Relaxed surfaces of Sr3Ti2O7 (I4/mmm)

Miller indices refer to the conventional cell with roughly a = 3.9 Å, c = 20.4 Å. A slab's termination, or an adsorbate's site, needn't be the most stable one. Unless it was free, the lattice is the bulk crystal's, which may come from another functional.

A (001) slab (21 O, 9 Sr and 6 Ti atoms), relaxed in r2SCAN with the first 12 atoms held:
36
Lattice="3.9026 0 0 0 3.9026 0 0 0 43.6162" pbc="T T F"
O 1.951 1.951 17.871
Sr 0 0 18.059
Ti 1.951 1.951 19.823
O 1.951 0 19.852
O 0 1.951 19.852
Sr 0 0 21.808
O 1.951 1.951 21.808
O 1.951 0 23.764
O 0 1.951 23.764
Ti 1.951 1.951 23.793
Sr 0 0 25.557
O 1.951 1.951 25.745
O 0 0 7.715
Sr 1.951 1.951 7.917
Ti 0 0 9.627
O 1.951 0 9.666
O 0 1.951 9.666
O 0 0 11.636
Sr 1.951 1.951 11.652
Ti 0 0 13.616
O 1.951 0 13.59
O 0 1.951 13.59
Sr 1.951 1.951 15.389
O 0 0 15.574
O 0 0 28.043
Sr 1.951 1.951 28.227
Ti 0 0 30
O 1.951 0 30.026
O 0 1.951 30.026
O 0 0 31.98
Sr 1.951 1.951 31.964
Ti 0 0 33.989
O 1.951 0 33.951
O 0 1.951 33.951
Sr 1.951 1.951 35.699
O 0 0 35.901
